Relaxed structures from a DFT study of Ru on Si's site in a stack of amorphous SiO2 between Ru(0001) electrodes with 1.1 more O per nm²

They can include metastable forms and reference structures, such as a clean host or a free molecule. Learned potentials proposed many of the starting structures, and made any amorphous part.

A periodic cell (O74Ru75Si36), relaxed in r2SCAN:
185
Lattice="9.7515 0 0 0.3751 9.7442 0 0.5397 -0.2174 29.5115" pbc="T T T"
Ru 9.307 0.577 0.139
Ru 2.148 1.267 0.077
Ru 4.784 1.943 0.069
Ru 7.418 2.577 0.129
Ru 0.248 3.237 0.092
Ru 2.934 3.894 0.104
Ru 5.565 4.521 0.133
Ru 8.195 5.136 0.069
Ru 1.097 5.828 0.125
Ru 3.641 6.416 0.108
Ru 8.949 7.766 0.149
Ru 4.448 8.997 0.137
Ru 6.313 7.077 0.151
Ru 1.813 8.445 0.161
Ru 7.069 9.683 0.169
Ru 3.661 0.832 2.147
Ru 6.294 1.493 2.147
Ru 1.796 2.785 2.125
Ru 4.411 3.428 2.14
Ru 1.04 0.198 2.19
Ru 8.928 2.129 2.179
Ru 7.049 4.09 2.168
Ru 9.672 4.728 2.173
Ru 2.541 5.368 2.205
Ru 5.184 6.025 2.171
Ru 7.793 6.672 2.178
Ru 0.64 7.306 2.207
Ru 3.308 7.972 2.197
Ru 5.935 8.621 2.19
Ru 8.562 9.277 2.19
Ru 6.673 -0.023 4.328
Ru 9.292 0.628 4.332
Ru 2.177 1.279 4.322
Ru 4.792 1.923 4.279
Ru 7.419 2.566 4.331
Ru 0.295 3.223 4.347
Ru 2.923 3.861 4.339
Ru 5.548 4.522 4.325
Ru 8.171 5.176 4.346
Ru 1.043 5.813 4.346
Ru 3.675 6.461 4.307
Ru 6.297 7.115 4.337
Ru 8.923 7.763 4.331
Ru 1.795 8.412 4.332
Ru 4.423 9.075 4.307
Ru 0.663 7.345 6.448
Ru 5.914 8.642 6.404
Ru 1.035 0.186 6.471
Ru 3.668 0.839 6.491
Ru 6.284 1.481 6.5
Ru 8.904 2.135 6.467
Ru 1.784 2.785 6.476
Ru 4.43 3.434 6.46
Ru 7.035 4.092 6.466
Ru 9.649 4.732 6.486
Ru 2.539 5.383 6.494
Ru 5.164 6.032 6.49
Ru 7.79 6.678 6.528
Ru 3.288 7.997 6.479
Ru 8.533 9.293 6.505
Ru 9.268 0.638 8.532
Ru 2.189 1.222 8.529
Ru 4.75 1.98 8.512
Ru 7.444 2.555 8.528
Ru 5.502 4.562 8.534
Ru 3.646 6.464 8.514
Ru 1.809 8.431 8.531
Ru 6.743 0.069 8.6
Ru 0.302 3.262 8.604
Ru 2.89 3.883 8.604
Ru 1.051 5.77 8.59
Ru 6.292 7.051 8.592
Ru 8.941 7.763 8.582
Ru 4.298 9.113 8.571
Ru 8.093 5.215 8.662
O 5.859 8.668 9.665
O 1.443 4.276 9.935
Si 8.437 6.62 10.7
O 9.789 6.566 11.656
O 7.176 6.813 11.778
O 5.765 8.902 12.511
O 2.909 0.472 12.709
O 4.657 6.429 12.79
Si 6.036 7.313 12.819
O 2.153 5.56 12.943
Si 0.962 6.68 12.976
O 1.7 8.121 13.144
Si 4.406 0.13 13.342
Si 3.615 5.53 13.676
O 5.131 1.495 13.834
O 4.314 4.071 13.867
Si 2.57 9.251 13.867
O 9.697 6.62 14.24
O 6.552 7.207 14.35
O 4.07 8.894 14.489
O 0.498 2.606 14.589
O 8.117 4.392 14.63
Si 4.537 2.724 14.744
O 1.374 0.264 15.039
O 3.234 6.104 15.157
O 3.094 2.25 15.26
Si 8.91 5.724 15.3
Si 9.162 3.429 15.443
Si 1.587 1.806 15.508
O 5.502 2.941 16.032
Si 6.533 7.215 15.962
O 9.941 4.745 16.102
O 7.971 6.547 16.314
O 8.614 2.455 16.64
O 5.316 6.372 16.64
Si 3.68 6.489 16.65
O 6.493 8.716 16.553
O 1.314 2.176 17.078
O 3.254 8.006 17.053
Si 5.775 2.642 17.609
O 2.944 5.595 17.812
O 6.476 1.197 17.858
Si 9.683 2.489 17.906
Si 6.361 9.42 18.005
O 6.73 3.739 18.287
O 4.353 2.711 18.38
Si 3.552 8.577 18.545
O 4.835 9.528 18.513
O 9.345 3.918 18.629
O 2.308 9.436 19.048
O 9.73 1.413 19.119
O 7.147 8.547 19.101
Si 7.881 4.332 19.235
O 7.532 5.904 19.308
Si 2.963 5.922 19.431
O 3.866 7.288 19.509
Si 3.762 2.996 19.849
Si 1.33 0.92 19.897
O 2.377 2.162 20.018
Si 7.649 7.342 20.031
O 3.528 4.578 20.098
O 1.655 6.308 20.304
O 9.213 7.591 20.265
O 7.888 3.704 20.734
O 4.87 2.624 20.988
O 0.951 0.337 21.341
Si 10.187 6.775 21.257
O 6.882 7.282 21.47
O 9.515 5.438 21.892
Si 8.615 4.109 22.116
O 3.612 1.04 22.512
Si 4.685 2.251 22.541
O 10.389 7.816 22.488
O 9.514 2.9 22.73
Si 1.35 9.261 22.728
Si 6.756 7.869 22.972
O 7.797 9.132 23.122
O 7.432 4.368 23.181
O 5.285 8.504 23.19
O 5.984 1.62 23.268
O 2.756 8.693 23.28
O 4.149 3.522 23.406
Si 4.09 9.52 23.517
O 0.548 0.631 23.85
Si 6.961 0.619 24.087
Si 9.564 2.057 24.126
O 6.978 6.729 24.108
Si 7.126 5.167 24.546
O 8.101 1.6 24.636
Si 4.243 4.116 24.916
O 3.801 0.459 24.986
O 5.778 4.543 25.202
O 3.349 5.422 25.194
O 6.311 -0.179 25.332
O 10.144 3.023 25.308
O 8.3 4.936 25.625
O 3.646 2.967 25.929
O 0.98 5.494 26.232
Si 3.788 1.413 26.284
Si 9.646 4.281 26.264
Si 2.496 6.012 26.449
O 2.679 7.645 26.417
Si 5.921 -0.186 26.892
O 5.222 1.309 27.113
O 2.671 0.629 27.209
O 4.995 8.588 27.312
Si 3.278 8.694 27.54
O 7.614 9.229 27.701
O 9.399 3.786 27.799
O 3.003 5.444 27.907
